Relaxed surfaces of Sc3S2H2 (R-3m)

Miller indices refer to the conventional cell with roughly a = 3.5 Å, c = 27.7 Å. A slab's termination, or an adsorbate's site, needn't be the most stable one. Unless it was free, the lattice is the bulk crystal's, which may come from another functional.

A (10-11) slab (8 H, 8 S and 12 Sc atoms), relaxed in r2SCAN:
28
Lattice="3.5214 0 0 -1.7607 9.2351 0 0 0 26.3719" pbc="T T F"
S 0 6.061 7.434
H 0 0.502 8.053
Sc 1.761 7.735 8.398
Sc 1.761 4.65 8.639
Sc 1.761 1.136 9.124
H 0 8.388 9.276
S 0 2.994 9.696
S 1.761 6.31 10.536
H 1.761 0.888 11.111
Sc 0 8.097 11.388
Sc 0 4.783 11.666
Sc 0 1.528 12.022
H 1.761 8.722 12.299
S 1.761 3.298 12.83
S 0 6.609 13.542
H 0 1.184 14.073
Sc 1.761 8.378 14.35
Sc 1.761 5.124 14.706
Sc 1.761 1.809 14.984
H 0 9.019 15.26
S 0 3.596 15.836
S 1.761 6.913 16.676
H 1.761 1.519 17.096
Sc 0 8.771 17.248
Sc 0 5.256 17.733
Sc 0 2.172 17.974
H 0 0.169 18.319
S 1.761 3.845 18.938

A (10-14) slab (16 H, 16 S and 24 Sc atoms), relaxed in r2SCAN:
56
Lattice="3.5214 0 0 0 20.0786 0 0 0 26.0531" pbc="T T F"
Sc 0 12.793 7.535
H 1.761 8.61 8.127
H 1.761 18.684 8.097
S 0 15.038 8.522
S 0 4.972 8.584
Sc 0 9.551 8.943
S 1.761 11.491 8.945
Sc 0 19.646 8.919
S 1.761 1.381 8.986
Sc 1.761 6.796 9.03
Sc 1.761 16.91 9.055
H 0 7.707 9.682
H 0 17.789 9.684
Sc 1.761 3.742 9.994
Sc 1.761 13.855 10.139
H 0 9.9 10.916
H 0 19.927 10.921
Sc 1.761 0.764 11.548
S 1.761 6.048 11.469
S 1.761 16.14 11.468
Sc 1.761 10.813 11.569
S 0 2.761 11.723
Sc 0 8.035 11.766
S 0 12.769 11.75
Sc 0 18.093 11.779
H 1.761 8.937 12.437
H 1.761 18.987 12.445
Sc 0 15.032 12.971
Sc 0 5.046 13.083
H 1.761 1.092 13.608
H 1.761 11.142 13.616
Sc 0 1.985 14.274
S 0 7.309 14.303
Sc 0 12.043 14.287
S 0 17.318 14.33
Sc 1.761 9.265 14.484
Sc 1.761 19.315 14.505
S 1.761 3.939 14.585
S 1.761 14.03 14.584
H 0 0.152 15.133
H 0 10.178 15.137
Sc 1.761 6.223 15.914
Sc 1.761 16.336 16.059
H 0 2.29 16.37
H 0 12.371 16.371
Sc 1.761 3.169 16.998
Sc 1.761 13.282 17.023
Sc 0 0.432 17.134
S 1.761 8.588 17.108
Sc 0 10.528 17.11
S 1.761 18.698 17.067
S 0 5.04 17.531
S 0 15.107 17.469
H 1.761 11.469 17.926
H 1.761 1.395 17.956
Sc 0 7.286 18.518

A (10-10) slab (22 H, 22 S and 33 Sc atoms), relaxed in r2SCAN with the first 35 atoms held:
77
Lattice="3.5214 0 0 0 27.537 0 0 0 27.0984" pbc="T T F"
H 0 0.753 11.516
S 0 6.216 11.516
S 0 12.142 11.516
H 0 17.605 11.516
Sc 0 19.634 11.516
Sc 0 22.948 11.516
Sc 0 26.261 11.516
Sc 1.761 1.276 12.533
Sc 1.761 4.59 12.533
Sc 1.761 7.903 12.533
H 1.761 9.932 12.533
S 1.761 15.395 12.533
S 1.761 21.321 12.533
H 1.761 26.784 12.533
S 0 2.963 13.549
H 0 8.426 13.549
Sc 0 10.455 13.549
Sc 0 13.769 13.549
Sc 0 17.082 13.549
H 0 19.111 13.549
S 0 24.574 13.549
H 1.761 0.753 14.566
S 1.761 6.216 14.566
S 1.761 12.142 14.566
H 1.761 17.605 14.566
Sc 1.761 19.634 14.566
Sc 1.761 22.948 14.566
Sc 1.761 26.261 14.566
Sc 0 1.276 15.582
Sc 0 4.59 15.582
Sc 0 7.903 15.582
H 0 9.932 15.582
S 0 15.395 15.582
S 0 21.321 15.582
H 0 26.784 15.582
S 0 24.609 7.439
H 1.761 0.7 8.429
S 1.761 6.293 8.42
Sc 1.761 23.026 8.525
Sc 1.761 26.204 8.521
S 0 21.454 9.391
Sc 0 4.756 9.469
Sc 0 7.865 9.546
H 0 9.907 9.465
S 0 15.414 9.46
H 0 26.769 9.463
Sc 0 1.226 9.568
S 1.761 3.003 10.373
H 1.761 8.426 10.484
Sc 1.761 13.882 10.543
H 1.761 18.997 10.511
S 1.761 24.574 10.526
Sc 1.761 10.417 10.603
Sc 1.761 16.994 10.566
Sc 1.761 13.698 16.515
Sc 1.761 17.128 16.488
S 1.761 2.963 16.573
H 1.761 8.425 16.568
Sc 1.761 10.472 16.562
H 1.761 19.115 16.619
S 1.761 24.527 16.719
Sc 0 26.294 17.524
H 0 0.748 17.625
H 0 17.631 17.633
Sc 0 19.675 17.552
Sc 0 22.78 17.623
S 0 6.154 17.726
S 0 12.197 17.693
Sc 1.761 7.959 18.54
H 1.761 9.936 18.538
Sc 1.761 1.315 18.558
Sc 1.761 4.412 18.625
S 1.761 21.246 18.681
H 1.761 26.817 18.666
Sc 0 10.356 19.445
H 0 8.369 19.594
S 0 2.881 19.68

A (01-12) slab (8 H, 8 S and 12 Sc atoms), relaxed in r2SCAN with the first 10 atoms held:
28
Lattice="3.5214 0 0 0 9.4015 0 0 0 26.7341" pbc="T T F"
S 1.761 0.915 11.709
Sc 0 5.957 11.785
H 0 7.938 12.224
H 1.761 6.249 12.89
Sc 1.761 8.23 13.329
S 0 3.87 13.405
Sc 1.761 2.063 14.046
S 0 0.255 14.687
Sc 1.761 5.298 14.762
H 1.761 7.279 15.201
S 0 5.213 7.455
Sc 1.761 3.443 8.178
S 0 1.72 8.682
Sc 1.761 6.518 8.863
H 1.761 8.489 9.207
H 0 6.931 9.896
Sc 0 8.922 10.308
S 1.761 4.51 10.468
Sc 0 2.695 11.11
H 0 5.601 15.836
Sc 0 7.591 16.275
S 1.761 3.169 16.452
Sc 0 1.322 16.939
Sc 0 4.729 17.663
S 1.761 9.017 17.755
H 0 6.652 18.095
H 1.761 4.881 18.784
Sc 1.761 6.853 19.081
